Relaxed crystal structures

Mn2Pd5Zn (Cmmm), relaxed in r2SCAN:
{"group": "Cmmm", "cell": {"a": 8.111, "b": 7.198, "c": 4.023}, "sites": [["Zn", "2a", 0, 0, 0], ["Pd", "2b", 0.5, 0, 0], ["Pd", "4e", 0.25, 0.25, 0], ["Mn", "4h", 0.2723, 0, 0.5], ["Pd", "4j", 0, 0.2225, 0.5]]}
